Relaxed point defects in Cs2Ga2As2O (C2/m)

Each is one defect in a periodic cell, named by the atoms that it adds and removes. Nearby atoms may have rearranged, and its site needn't be the most stable one. Unless it was free, the lattice is the bulk crystal's, which may come from another functional.

One O vacancy (As16Cs16Ga16O7, charge +2), loosely relaxed in r2SCAN+rVV10:
55
Lattice="4.3032 -8.17 -7.2547 -4.3032 -8.17 7.2547 -12.2896 0 0.0378" pbc="T T T"
Ga -5.584 -8.168 -6.717
As 0.793 -8.162 -5.624
Cs -2.452 -8.161 -4.762
Cs -8.619 -10.238 -4.746
Cs -8.622 -6.072 -4.742
Cs -5.519 -12.235 -2.389
Cs 0.622 -10.205 -2.382
Cs -5.496 -8.177 -2.355
Cs 0.622 -6.153 -2.378
Cs -5.513 -4.114 -2.386
As -2.693 -14.243 -1.615
As -8.824 -12.26 -1.564
As -2.682 -10.222 -1.56
As -8.823 -8.175 -1.556
As -2.681 -6.12 -1.559
As -8.822 -4.084 -1.56
As -2.689 -2.1 -1.616
Ga -7.963 -14.25 -0.378
Ga -7.977 -10.206 -0.356
Ga -1.839 -8.172 -0.363
Ga -7.978 -6.14 -0.356
Ga -7.961 -2.098 -0.373
Ga -1.835 -12.222 -0.342
Ga -1.834 -4.12 -0.338
O -6.145 -14.315 0.013
O 0.002 -12.304 -0.006
O -6.143 -10.226 0.019
O -12.288 -8.17 0.039
O -6.144 -6.113 0.02
O -12.289 -4.034 0.046
O -6.144 -2.024 0.025
Ga -4.329 -14.238 0.413
Ga -10.453 -12.219 0.376
Ga -4.31 -10.199 0.395
Ga -10.447 -8.166 0.402
Ga -4.311 -6.133 0.395
Ga -10.452 -4.116 0.382
Ga -4.327 -2.092 0.419
As -3.462 -12.254 1.599
As -9.61 -10.219 1.596
As -3.463 -8.165 1.595
As -9.606 -6.115 1.599
As -3.459 -4.079 1.603
As -9.604 -14.236 1.662
As -9.594 -2.098 1.66
Cs -6.775 -12.227 2.422
Cs -12.908 -10.185 2.419
Cs -6.79 -8.162 2.394
Cs -12.908 -6.136 2.422
Cs -6.771 -4.102 2.427
Cs -3.663 -10.266 4.782
Cs -9.841 -8.178 4.8
Cs -3.665 -6.103 4.785
As -13.076 -8.176 5.65
Ga -6.692 -8.172 6.754

One As vacancy (As15Cs16Ga16O8, charge +3), relaxed in r2SCAN+rVV10:
55
Lattice="4.3032 -8.17 -7.2547 -4.3032 -8.17 7.2547 -12.2896 0 0.0378" pbc="T T T"
Ga -6.159 -8.166 -6.881
As 0.837 -8.166 -5.651
Cs -8.644 -10.224 -4.929
Cs -8.633 -6.103 -4.931
Cs -2.477 -8.161 -4.778
Cs -5.457 -12.316 -2.436
Cs -5.462 -4.036 -2.431
Cs 0.682 -10.167 -2.339
Cs -5.687 -8.171 -2.347
Cs 0.67 -6.177 -2.346
As -2.695 -14.317 -1.583
As -8.824 -12.328 -1.609
As -2.677 -10.182 -1.598
As -2.682 -6.159 -1.589
As -8.826 -4.019 -1.613
As -2.698 -2.026 -1.586
Ga -1.875 -12.258 -0.424
Ga -1.879 -8.173 -0.354
Ga -1.875 -4.081 -0.42
Ga -7.956 -14.385 -0.323
Ga -7.955 -1.964 -0.321
Ga -7.841 -10.692 -0.208
Ga -7.85 -5.658 -0.209
O -0.022 -4.084 -0.055
O -6.139 -14.273 0.016
O -0.025 -12.256 -0.043
O -6.13 -10.158 -0.041
O -6.136 -6.179 -0.033
O -6.137 -2.063 0.016
O -0.008 -0.001 0.002
O -12.281 -8.165 0.075
Ga -10.501 -12.347 0.336
Ga -10.501 -3.99 0.335
Ga -4.299 -14.299 0.395
Ga -4.256 -10.218 0.392
Ga -4.26 -6.119 0.395
Ga -4.296 -2.034 0.398
Ga -10.574 -8.165 0.675
As -9.584 -10.219 1.43
As -9.586 -6.114 1.437
As -9.602 -14.289 1.594
As -3.458 -12.256 1.585
As -3.472 -8.169 1.612
As -3.462 -4.081 1.588
As -9.61 -2.046 1.591
Cs -12.954 -10.264 2.442
Cs -6.778 -8.163 2.423
Cs -12.957 -6.063 2.439
Cs -6.696 -12.366 2.6
Cs -6.691 -3.961 2.594
Cs -3.71 -10.186 4.797
Cs -3.709 -6.17 4.801
Cs -9.798 -8.18 4.89
As -13.137 -8.177 5.67
Ga -6.154 -8.173 6.87

One As vacancy (As15Cs16Ga16O8, charge -3), loosely relaxed in r2SCAN+rVV10:
55
Lattice="4.3032 -8.17 -7.2547 -4.3032 -8.17 7.2547 -12.2896 0 0.0378" pbc="T T T"
O -7.982 -8.162 -7.152
Ga -6.113 -8.164 -6.805
As 0.848 -8.158 -5.629
Cs -2.502 -8.16 -4.867
Cs -8.593 -10.225 -4.755
Cs -8.575 -6.077 -4.73
Cs 0.592 -10.278 -2.422
Cs -5.496 -8.208 -2.376
Cs -5.548 -12.227 -2.343
Cs 0.711 -6.134 -2.308
Cs -5.545 -4.146 -2.342
As -2.664 -14.294 -1.556
As -2.695 -10.252 -1.563
As -2.672 -6.121 -1.59
As -8.844 -3.959 -1.608
As -8.853 -12.263 -1.547
As -2.67 -2.037 -1.548
Ga -7.941 -6.487 -0.701
Ga -7.957 -9.838 -0.535
Ga -8.016 -14.255 -0.396
Ga -1.935 -8.182 -0.352
Ga -1.808 -4.099 -0.366
Ga -8.011 -2.03 -0.402
Ga -1.81 -12.254 -0.329
O -6.143 -14.306 0.011
Ga -10.488 -8.285 0.02
O -6.086 -6.119 0.035
O -6.147 -1.998 0.038
O -12.263 -12.278 0.075
O -6.068 -10.27 0.073
O -12.261 -4.049 0.059
O -0.185 -8.183 0.151
Ga -4.305 -14.282 0.406
Ga -4.286 -6.14 0.412
Ga -10.358 -4.153 0.4
Ga -4.306 -2.043 0.41
Ga -10.377 -12.154 0.47
Ga -4.272 -10.215 0.458
As -9.602 -6.225 1.499
As -9.597 -14.291 1.631
As -3.432 -12.287 1.646
As -3.431 -4.074 1.605
As -9.602 -2.044 1.635
As -9.649 -10.179 1.711
As -3.5 -8.156 1.662
Cs -6.824 -12.165 2.291
Cs -6.855 -4.19 2.257
Cs -12.955 -10.136 2.428
Cs -6.838 -8.147 2.368
Cs -12.887 -6.177 2.4
Cs -9.822 -8.165 4.825
Cs -3.664 -10.194 4.872
Cs -3.633 -6.113 4.899
As -13.114 -8.143 5.71
Ga -6.134 -8.162 6.91

One As vacancy (As15Cs16Ga16O8, charge +1), loosely relaxed in r2SCAN+rVV10:
55
Lattice="4.3032 -8.17 -7.2547 -4.3032 -8.17 7.2547 -12.2896 0 0.0378" pbc="T T T"
Ga -6.137 -8.17 -6.884
As 0.843 -8.167 -5.68
Cs -8.645 -10.223 -4.894
Cs -2.485 -8.156 -4.89
Cs -8.627 -6.111 -4.914
Cs -5.548 -8.168 -2.474
Cs -5.498 -12.225 -2.359
Cs 0.7 -6.217 -2.36
Cs -5.495 -4.12 -2.365
Cs 0.723 -10.117 -2.34
As -2.663 -14.281 -1.579
As -2.659 -10.177 -1.604
As -2.675 -6.163 -1.597
As -2.667 -2.07 -1.577
As -8.818 -12.136 -1.542
As -8.813 -4.218 -1.529
Ga -7.969 -14.264 -0.397
Ga -1.845 -12.218 -0.4
Ga -7.96 -9.901 -0.433
Ga -1.868 -8.171 -0.35
Ga -7.962 -6.396 -0.394
Ga -1.846 -4.127 -0.392
Ga -7.969 -2.08 -0.382
O -6.131 -14.284 -0.03
O -0.004 -12.208 0.008
O -6.141 -10.144 0.017
O 0.007 -8.154 -0.026
O -6.14 -6.209 0.015
O -12.291 -4.136 0.043
O -6.133 -2.061 -0.022
O -12.288 -0.004 0.041
Ga -4.294 -14.28 0.377
Ga -10.446 -12.219 0.367
Ga -4.295 -10.17 0.382
Ga -4.293 -6.165 0.389
Ga -10.449 -4.12 0.374
Ga -4.296 -2.055 0.383
Ga -10.654 -8.171 0.827
As -9.604 -14.264 1.549
As -3.476 -12.236 1.572
As -9.608 -10.167 1.577
As -3.435 -8.168 1.623
As -9.608 -6.175 1.579
As -3.48 -4.099 1.578
As -9.613 -2.075 1.557
Cs -6.798 -12.212 2.354
Cs -6.795 -4.104 2.377
Cs -12.966 -10.302 2.534
Cs -6.718 -8.167 2.522
Cs -12.967 -6.032 2.524
Cs -3.663 -10.262 4.877
Cs -9.787 -8.178 4.931
Cs -3.662 -6.111 4.873
As -13.124 -8.179 5.677
Ga -6.14 -8.177 6.85

One As vacancy (As15Cs16Ga16O8, charge -1), loosely relaxed in r2SCAN+rVV10:
55
Lattice="4.3032 -8.17 -7.2547 -4.3032 -8.17 7.2547 -12.2896 0 0.0378" pbc="T T T"
O -7.993 -8.17 -7.177
Ga -6.136 -8.165 -6.84
As 0.866 -8.168 -5.621
Cs -8.613 -10.224 -4.805
Cs -2.462 -8.168 -4.838
Cs -8.598 -6.098 -4.803
Cs -5.513 -8.18 -2.417
Cs -5.514 -12.226 -2.335
Cs 0.792 -6.202 -2.251
Cs -5.52 -4.125 -2.346
Cs 0.827 -10.132 -2.232
As -2.689 -14.311 -1.573
As -2.609 -10.221 -1.598
As -2.619 -6.129 -1.604
As -8.846 -3.977 -1.552
As -2.694 -2.038 -1.575
As -8.838 -12.37 -1.542
Ga -7.936 -9.941 -0.714
Ga -7.958 -6.409 -0.738
Ga -8 -14.33 -0.378
Ga -1.824 -12.266 -0.381
Ga -1.834 -8.171 -0.363
Ga -1.836 -4.083 -0.383
Ga -8.009 -2.014 -0.385
O -6.144 -14.342 0.028
O -6.098 -10.183 -0.008
O -12.26 -8.157 0.024
O -6.115 -6.183 -0.028
O -12.285 -4.047 0.041
O -6.152 -1.998 0.024
O -12.277 -12.3 0.052
Ga -4.305 -14.307 0.405
Ga -10.413 -12.272 0.396
Ga -4.274 -10.194 0.377
Ga -4.289 -6.143 0.363
Ga -10.421 -4.062 0.386
Ga -4.313 -2.028 0.4
Ga -10.608 -8.164 0.864
As -9.6 -14.305 1.638
As -3.466 -12.266 1.588
As -9.671 -10.196 1.608
As -3.427 -8.162 1.603
As -9.673 -6.134 1.603
As -3.478 -4.069 1.584
As -9.605 -2.031 1.632
Cs -6.826 -12.166 2.267
Cs -6.816 -8.161 2.306
Cs -6.831 -4.159 2.257
Cs -13.009 -10.277 2.527
Cs -13.016 -6.046 2.524
Cs -3.713 -10.197 4.847
Cs -3.71 -6.143 4.849
Cs -9.811 -8.178 4.889
As -13.138 -8.17 5.688
Ga -6.148 -8.173 6.895

One As vacancy (As15Cs16Ga16O8, charge +2, atomic moments summing to 0.4 μB), loosely relaxed in r2SCAN+rVV10:
55
Lattice="4.3032 -8.17 -7.2547 -4.3032 -8.17 7.2547 -12.2896 0 0.0378" pbc="T T T"
O 4.297 -8.167 -7.244
Ga -6.153 -8.162 -6.868
As 0.831 -8.164 -5.654
Cs -8.66 -10.238 -4.918
Cs -8.638 -6.098 -4.91
Cs -2.492 -8.166 -4.8
Cs -5.47 -12.289 -2.403
Cs 0.69 -10.165 -2.365
Cs 0.639 -6.145 -2.406
Cs -5.491 -4.056 -2.398
Cs -5.719 -8.177 -2.345
As -2.682 -14.307 -1.573
As -8.814 -12.298 -1.613
As -2.677 -10.176 -1.586
As -2.708 -6.167 -1.581
As -8.852 -4.073 -1.593
As -2.683 -2.045 -1.569
Ga -1.855 -12.242 -0.415
Ga -1.83 -8.166 -0.365
Ga -1.872 -4.108 -0.403
Ga -7.963 -14.355 -0.336
Ga -7.975 -2.01 -0.329
Ga -7.884 -10.654 -0.167
Ga -7.936 -5.755 -0.17
O -6.141 -14.264 0.016
O -0.01 -12.241 -0.016
O -6.144 -10.16 -0.045
O -12.256 -8.149 0.047
O -6.173 -6.193 -0.022
O -0.023 -4.104 -0.021
O -6.147 -2.065 0.012
Ga -10.397 -8.123 0.29
Ga -4.3 -14.291 0.395
Ga -10.472 -12.296 0.365
Ga -4.276 -10.204 0.388
Ga -4.302 -6.142 0.392
Ga -10.49 -4.032 0.386
Ga -4.306 -2.039 0.397
As -9.576 -10.191 1.49
As -9.595 -6.112 1.55
As -9.602 -14.282 1.593
As -3.463 -12.234 1.572
As -3.47 -8.172 1.595
As -3.489 -4.1 1.573
As -9.616 -2.036 1.597
Cs -12.892 -10.188 2.405
Cs -6.756 -8.169 2.446
Cs -12.917 -6.134 2.409
Cs -6.703 -12.359 2.6
Cs -6.708 -3.978 2.574
Cs -3.689 -10.198 4.821
Cs -3.693 -6.155 4.819
Cs -9.803 -8.18 4.882
As -13.124 -8.183 5.692
Ga -6.151 -8.173 6.875

One As vacancy (As15Cs16Ga16O8, charge -2, atomic moments summing to 0.5 μB), loosely relaxed in r2SCAN+rVV10:
55
Lattice="4.3032 -8.17 -7.2547 -4.3032 -8.17 7.2547 -12.2896 0 0.0378" pbc="T T T"
O -7.984 -8.164 -7.164
Ga -6.122 -8.163 -6.825
As 0.858 -8.161 -5.627
Cs -8.599 -10.229 -4.79
Cs -2.485 -8.159 -4.844
Cs -8.586 -6.074 -4.771
Cs -5.52 -8.196 -2.387
Cs -5.534 -12.232 -2.348
Cs 0.729 -10.168 -2.291
Cs -5.532 -4.136 -2.337
Cs 0.781 -6.212 -2.241
As -2.682 -14.307 -1.571
As -2.656 -10.242 -1.582
As -2.631 -6.122 -1.59
As -8.844 -3.951 -1.581
As -2.685 -2.032 -1.566
As -8.849 -12.326 -1.547
Ga -7.952 -6.414 -0.714
Ga -7.984 -9.912 -0.606
Ga -8.007 -14.3 -0.385
Ga -1.822 -12.265 -0.357
Ga -1.893 -8.183 -0.36
Ga -1.817 -4.084 -0.374
Ga -8.007 -2.011 -0.388
O -6.143 -14.325 0.019
O -6.105 -10.214 0.023
O -0.084 -8.193 0.045
O -6.102 -6.145 0.009
O -6.146 -1.994 0.035
O -12.273 -12.284 0.061
O -12.268 -4.052 0.053
Ga -4.305 -14.295 0.402
Ga -10.395 -12.219 0.433
Ga -4.29 -10.207 0.409
Ga -10.474 -8.227 0.41
Ga -4.287 -6.139 0.384
Ga -10.382 -4.102 0.393
Ga -4.306 -2.034 0.405
As -9.599 -14.298 1.631
As -3.456 -12.27 1.614
As -3.473 -8.161 1.621
As -9.631 -6.174 1.558
As -3.452 -4.077 1.597
As -9.605 -2.035 1.634
As -9.676 -10.21 1.691
Cs -6.826 -12.178 2.294
Cs -6.829 -8.153 2.336
Cs -6.846 -4.164 2.263
Cs -12.943 -6.133 2.446
Cs -12.987 -10.186 2.462
Cs -9.819 -8.173 4.844
Cs -3.692 -10.192 4.852
Cs -3.678 -6.132 4.865
As -13.129 -8.156 5.698
Ga -6.136 -8.167 6.902

One Ga vacancy (As16Cs16Ga15O8, charge -3), loosely relaxed in r2SCAN+rVV10:
55
Lattice="4.3032 -8.17 -7.2547 -4.3032 -8.17 7.2547 -12.2896 0 0.0378" pbc="T T T"
As 0.673 -8.171 -5.658
Cs -8.546 -10.063 -4.998
Cs -8.568 -6.251 -4.994
Cs -2.612 -8.158 -4.914
Cs -5.515 -8.183 -2.457
Cs -5.572 -12.267 -2.438
Cs 0.671 -10.262 -2.415
Cs 0.67 -6.09 -2.413
Cs -5.559 -4.1 -2.436
As -2.749 -14.2 -1.6
As -8.841 -12.224 -1.569
As -2.665 -10.212 -1.579
As -8.812 -8.171 -1.593
As -2.663 -6.143 -1.578
As -8.833 -4.119 -1.574
As -2.745 -2.153 -1.605
Ga -8.058 -14.385 -0.384
Ga -7.998 -10.218 -0.381
Ga -1.82 -8.177 -0.375
Ga -7.994 -6.126 -0.378
Ga -1.809 -4.109 -0.351
Ga -8.048 -1.961 -0.384
Ga -1.817 -12.238 -0.349
O -6.188 -14.203 0.03
O -6.14 -10.174 -0.002
O 0.023 -8.172 -0.037
O -6.134 -6.161 -0.004
O -6.178 -2.133 0.017
O -12.272 -12.202 0.09
O -12.262 -4.135 0.077
Ga -4.372 -14.258 0.393
Ga -4.301 -10.209 0.382
Ga -10.425 -8.166 0.408
Ga -4.294 -6.125 0.385
Ga -4.363 -2.082 0.392
Ga -10.383 -12.25 0.491
Ga -10.379 -4.081 0.487
As -9.552 -14.217 1.614
As -3.465 -12.235 1.608
As -9.598 -10.154 1.609
As -3.452 -8.168 1.598
As -9.606 -6.176 1.611
As -3.451 -4.099 1.612
As -9.541 -2.115 1.614
Cs -6.781 -12.222 2.398
Cs -6.714 -8.162 2.4
Cs -6.765 -4.105 2.4
Cs -12.932 -10.234 2.485
Cs -12.943 -6.087 2.496
Cs -9.594 -8.193 4.851
Cs -3.55 -10.021 5.313
Cs -3.555 -6.322 5.312
As -12.804 -8.17 5.438
Ga -6.387 -8.176 6.821
O -4.653 -8.169 7.251

One Ga vacancy (As16Cs16Ga15O8, charge -2, atomic moments summing to 0.5 μB), loosely relaxed in r2SCAN+rVV10:
55
Lattice="4.3032 -8.17 -7.2547 -4.3032 -8.17 7.2547 -12.2896 0 0.0378" pbc="T T T"
As 0.686 -8.169 -5.664
Cs -8.558 -10.047 -5.018
Cs -8.57 -6.269 -5.015
Cs -2.622 -8.16 -4.941
Cs -5.543 -12.224 -2.454
Cs 0.674 -10.241 -2.453
Cs -5.529 -8.182 -2.452
Cs -5.537 -4.138 -2.453
Cs 0.673 -6.107 -2.446
As -2.757 -14.214 -1.601
As -8.847 -12.194 -1.597
As -2.684 -10.201 -1.586
As -8.81 -8.174 -1.589
As -2.683 -6.148 -1.583
As -8.841 -4.149 -1.595
As -2.75 -2.134 -1.605
Ga -8.004 -14.251 -0.363
Ga -1.827 -12.227 -0.365
Ga -7.987 -10.204 -0.367
Ga -1.831 -8.174 -0.375
Ga -7.983 -6.142 -0.366
Ga -1.82 -4.115 -0.366
Ga -8.007 -2.092 -0.356
O -6.158 -14.148 0.014
O -6.136 -10.169 0.009
O 0.01 -8.174 -0.03
O -6.131 -6.17 0.005
O -6.154 -2.187 -0.005
O -12.279 -12.186 0.071
O -12.272 -4.155 0.068
Ga -4.341 -14.245 0.395
Ga -4.295 -10.199 0.396
Ga -10.439 -8.168 0.397
Ga -4.291 -6.135 0.398
Ga -4.34 -2.088 0.39
Ga -10.405 -12.219 0.464
Ga -10.398 -4.116 0.469
As -9.554 -14.219 1.552
As -3.448 -12.223 1.61
As -9.604 -10.152 1.622
As -3.439 -8.167 1.614
As -9.601 -6.186 1.623
As -3.439 -4.107 1.604
As -9.544 -2.128 1.569
Cs -6.759 -12.211 2.424
Cs -6.73 -8.165 2.441
Cs -6.746 -4.12 2.431
Cs -12.936 -10.218 2.511
Cs -12.939 -6.106 2.514
Cs -9.671 -8.183 4.891
Cs -3.591 -10.041 5.275
Cs -3.597 -6.306 5.266
As -12.874 -8.17 5.686
Ga -6.352 -8.173 6.823
O -4.613 -8.166 7.232

One interstitial O atom (As16Cs16Ga16O9, charge -2), relaxed in r2SCAN+rVV10:
57
Lattice="4.3032 -8.17 -7.2547 -4.3032 -8.17 7.2547 -12.2896 0 0.0378" pbc="T T T"
O 4.273 -8.15 -7.237
Ga -6.168 -8.152 -6.876
As 0.832 -8.182 -5.62
Cs -8.63 -10.227 -4.877
Cs -2.489 -8.153 -4.859
Cs -8.603 -6.119 -4.855
Cs 0.88 -6.147 -2.46
Cs -5.5 -12.253 -2.386
Cs 0.632 -10.232 -2.411
Cs -5.377 -8.07 -2.217
Cs -5.389 -4.197 -2.223
As -2.39 -6.123 -1.905
As -8.821 -12.268 -1.571
As -2.658 -10.231 -1.58
As -8.767 -8.188 -1.551
As -2.662 -2.025 -1.592
As -2.765 -14.297 -1.521
As -8.767 -4.073 -1.55
Ga -1.83 -8.059 -0.505
Ga -1.83 -4.192 -0.509
Ga -7.992 -14.303 -0.366
Ga -1.875 -12.267 -0.369
Ga -7.961 -10.23 -0.372
Ga -7.964 -2.031 -0.37
Ga -7.95 -6.131 -0.299
O -6.107 -6.126 -0.134
O -6.161 -14.3 0.049
O -0.03 -12.281 0.019
O -6.113 -10.283 -0.027
O -12.273 -8.185 0.016
O -12.274 -4.056 0.022
O -6.115 -1.971 -0.029
Ga -4.306 -14.294 0.44
Ga -10.471 -12.27 0.384
Ga -4.269 -10.214 0.384
Ga -10.44 -8.169 0.386
Ga -10.441 -4.081 0.387
Ga -4.27 -2.035 0.377
Ga -4.759 -6.118 1.204
As -3.384 -8.165 1.472
As -3.38 -4.074 1.472
As -9.621 -14.297 1.592
As -3.474 -12.24 1.644
As -9.637 -10.245 1.57
As -9.602 -6.125 1.608
As -9.637 -2.006 1.575
Cs -6.804 -12.254 2.402
Cs -12.938 -10.177 2.376
Cs -12.954 -6.115 2.374
Cs -6.833 -8.408 2.532
Cs -6.824 -3.825 2.539
O -5.614 -6.118 2.797
Cs -3.677 -10.212 4.841
Cs -3.754 -6.134 4.8
Cs -9.809 -8.185 4.869
As -13.128 -8.166 5.676
Ga -6.178 -8.163 6.878

One interstitial O atom (As16Cs16Ga16O9, charge -1, atomic moments summing to 0.5 μB), relaxed in r2SCAN+rVV10:
57
Lattice="4.3032 -8.17 -7.2547 -4.3032 -8.17 7.2547 -12.2896 0 0.0378" pbc="T T T"
O 4.28 -8.146 -7.226
Ga -6.161 -8.145 -6.865
As 0.826 -8.176 -5.611
Cs -8.616 -10.215 -4.85
Cs -2.499 -8.15 -4.852
Cs -8.598 -6.119 -4.825
Cs -5.515 -12.268 -2.397
Cs 0.655 -10.271 -2.428
Cs 0.808 -6.137 -2.421
Cs -5.416 -8.104 -2.247
Cs -5.42 -4.165 -2.248
As -2.466 -6.126 -1.717
As -8.825 -12.274 -1.571
As -2.65 -10.251 -1.576
As -8.784 -8.184 -1.564
As -8.781 -4.072 -1.559
As -2.651 -2.004 -1.587
As -2.764 -14.299 -1.524
Ga -1.773 -8.162 -0.49
Ga -1.769 -4.09 -0.498
Ga -7.997 -14.302 -0.361
Ga -1.863 -12.29 -0.351
Ga -7.976 -10.234 -0.378
Ga -7.972 -2.022 -0.376
Ga -7.961 -6.131 -0.319
O -6.113 -6.126 -0.175
O -0.026 -12.283 0.03
O -6.129 -10.297 -0.027
O -12.244 -8.209 0.009
O -12.242 -4.038 0.01
O -6.123 -1.958 -0.033
O -6.168 -14.301 0.059
Ga -4.316 -14.295 0.431
Ga -10.467 -12.275 0.392
Ga -4.291 -10.247 0.374
Ga -10.41 -8.184 0.395
Ga -10.408 -4.064 0.396
Ga -4.287 -2.005 0.37
Ga -4.776 -6.121 1.156
As -3.399 -8.166 1.395
As -3.39 -4.082 1.39
As -9.616 -14.295 1.608
As -9.624 -10.256 1.583
As -9.597 -6.124 1.604
As -9.622 -1.994 1.587
As -3.479 -12.246 1.651
Cs -6.808 -12.257 2.403
Cs -12.925 -10.192 2.403
Cs -12.947 -6.116 2.367
Cs -6.832 -8.403 2.522
Cs -6.821 -3.832 2.527
O -5.582 -6.119 2.766
Cs -3.652 -10.165 4.824
Cs -3.747 -6.136 4.804
Cs -9.821 -8.172 4.854
As -13.132 -8.158 5.678
Ga -6.164 -8.139 6.899

One interstitial As atom (As17Cs16Ga16O8, charge +1), loosely relaxed in r2SCAN+rVV10:
57
Lattice="4.3032 -8.17 -7.2547 -4.3032 -8.17 7.2547 -12.2896 0 0.0378" pbc="T T T"
Ga -6.12 -8.201 -6.869
As 1.127 -8.071 -5.443
As -0.054 -10.227 -5.173
Cs -8.459 -10.212 -4.699
Cs -2.482 -8.027 -4.674
Cs -8.507 -6.082 -4.728
Cs -5.582 -4.285 -2.628
Cs -5.462 -12.221 -2.304
Cs -5.456 -8.222 -2.317
Cs 0.639 -6.168 -2.331
Cs 0.755 -10.221 -1.983
As -8.894 -4.126 -1.642
As -2.644 -2.047 -1.621
As -2.662 -14.347 -1.484
As -8.755 -12.289 -1.481
As -2.614 -10.216 -1.47
As -8.748 -8.142 -1.485
As -2.662 -6.083 -1.49
O -6.239 -2.022 -0.903
Ga -8.084 -2.04 -0.595
Ga -7.956 -14.368 -0.34
Ga -1.804 -12.289 -0.282
Ga -7.946 -10.216 -0.304
Ga -1.803 -8.139 -0.285
Ga -7.952 -6.061 -0.349
Ga -1.805 -4.051 -0.311
Ga -4.585 -2.034 -0.223
O -12.263 -3.99 0.043
O -6.117 -14.433 0.079
O -6.098 -10.212 0.075
O -12.253 -8.117 0.148
O -6.115 -5.977 0.07
O -12.265 -0.086 0.053
O -12.253 -12.309 0.151
Ga -4.297 -14.318 0.416
Ga -4.294 -6.105 0.413
Ga -10.422 -4.044 0.377
Ga -10.392 -12.31 0.492
Ga -4.26 -10.21 0.459
Ga -10.392 -8.111 0.485
As -9.567 -14.376 1.617
As -9.587 -10.209 1.64
As -9.57 -6.044 1.602
As -9.459 -2.039 1.553
As -3.448 -12.301 1.662
As -3.448 -8.119 1.66
As -3.166 -4.203 1.82
Cs -6.774 -12.253 2.403
Cs -6.773 -8.154 2.399
Cs -12.912 -10.202 2.472
Cs -12.794 -6.169 2.544
Cs -6.793 -4.23 2.577
Cs -9.885 -7.97 4.62
Cs -3.667 -10.218 4.827
Cs -3.676 -6.098 4.928
As -13.206 -8.126 5.615
Ga -6.108 -8.216 6.944

One interstitial As atom (As17Cs16Ga16O8, charge +3), loosely relaxed in r2SCAN+rVV10:
57
Lattice="4.3032 -8.17 -7.2547 -4.3032 -8.17 7.2547 -12.2896 0 0.0378" pbc="T T T"
Ga -6.165 -8.195 -6.956
As 0.846 -8.226 -5.726
Cs -8.695 -6.152 -5.352
Cs -8.606 -10.187 -4.823
Cs -2.46 -8.141 -4.811
Cs -5.472 -8.335 -2.475
Cs 0.482 -6.157 -2.501
Cs -5.471 -3.977 -2.46
Cs -5.475 -12.309 -2.378
Cs 0.566 -10.239 -2.441
As -7.996 -6.154 -2.219
As -2.7 -14.338 -1.571
As -8.815 -12.298 -1.637
As -2.708 -10.187 -1.575
As -9.031 -8.225 -1.496
As -2.809 -6.171 -1.497
As -9.031 -4.095 -1.484
As -2.685 -2.154 -1.549
Ga -1.859 -12.234 -0.478
Ga -7.965 -14.325 -0.371
Ga -7.911 -10.398 -0.363
Ga -7.914 -1.933 -0.355
Ga -1.898 -8.19 -0.325
Ga -1.894 -4.165 -0.31
O -0.002 -12.233 -0.148
O -6.148 -14.328 0.023
O -6.131 -10.207 -0.014
O -0.061 -8.151 0.038
O -6.129 -2.123 -0.015
O -0.063 -4.206 0.076
Ga -7.836 -6.201 0.174
Ga -10.471 -12.286 0.291
Ga -4.312 -14.319 0.392
Ga -4.298 -10.217 0.407
Ga -4.299 -2.111 0.417
Ga -10.578 -8.143 0.501
Ga -10.574 -4.18 0.513
Ga -4.255 -6.166 0.595
O -6.128 -6.195 0.701
As -9.636 -14.325 1.529
As -3.455 -12.265 1.537
As -9.593 -10.218 1.454
As -9.6 -2.105 1.465
As -3.426 -8.253 1.675
As -9.678 -6.167 1.723
As -3.436 -4.078 1.679
Cs -12.896 -10.309 2.428
Cs -6.761 -12.335 2.451
Cs -12.993 -6.167 2.496
Cs -6.714 -8.375 2.632
Cs -6.722 -3.967 2.612
Cs -3.726 -10.26 4.81
Cs -3.706 -6.17 4.779
Cs -9.771 -8.202 4.897
As -13.113 -8.196 5.633
Ga -6.153 -8.268 6.784
O -4.299 -8.25 7.101

One interstitial As atom (As17Cs16Ga16O8, charge -1), relaxed in r2SCAN+rVV10:
57
Lattice="4.3032 -8.17 -7.2547 -4.3032 -8.17 7.2547 -12.2896 0 0.0378" pbc="T T T"
Ga -6.208 -8.153 -6.892
As 0.793 -8.234 -5.67
Cs -2.523 -8.226 -4.852
Cs -8.718 -6.038 -4.878
Cs -8.358 -9.669 -4.595
Cs 0.588 -10.297 -2.484
Cs 0.587 -6.206 -2.493
Cs -5.54 -8.208 -2.38
Cs -5.496 -4.095 -2.413
Cs -5.681 -12.271 -2.152
As -8.787 -4.094 -1.688
As -8.911 -8.201 -1.551
As -2.736 -14.33 -1.548
As -8.882 -12.265 -1.479
As -2.744 -10.196 -1.541
As -2.715 -6.058 -1.522
As -2.72 -2.117 -1.526
O 0.201 -4.085 -0.592
Ga -8.041 -6.138 -0.453
Ga -8.041 -2.044 -0.462
Ga -1.912 -12.264 -0.394
Ga -1.9 -8.116 -0.385
Ga -8.055 -14.32 -0.304
Ga -8.056 -10.206 -0.304
Ga -1.635 -4.091 -0.285
O -6.215 -1.818 -0.256
O -6.217 -6.374 -0.225
O -0.058 -16.274 -0.033
O -0.07 -12.259 0.029
O -0.06 -8.241 -0.029
O -6.208 -14.32 0.072
O -6.208 -10.204 0.073
Ga -10.43 -4.086 0.239
Ga -4.443 -6.119 0.335
Ga -4.446 -2.047 0.326
Ga -4.353 -14.353 0.433
Ga -10.511 -12.262 0.443
Ga -4.353 -10.165 0.438
Ga -10.515 -8.193 0.366
As -9.665 -6.127 1.49
As -9.651 -2.047 1.491
As -3.541 -12.259 1.581
As -9.692 -10.192 1.647
As -3.505 -8.11 1.583
As -9.69 -14.328 1.65
As -4.409 -4.084 1.695
As -2.115 -4.074 2.061
Cs -6.842 -12.25 2.428
Cs -13.019 -10.287 2.377
Cs -6.823 -8.109 2.397
Cs -12.669 -6.642 2.685
Cs -7.356 -4.089 2.749
Cs -3.714 -6.073 4.741
Cs -3.726 -10.156 4.757
Cs -9.841 -8.163 4.841
As -13.223 -8.147 5.699
Ga -6.202 -8.236 6.87
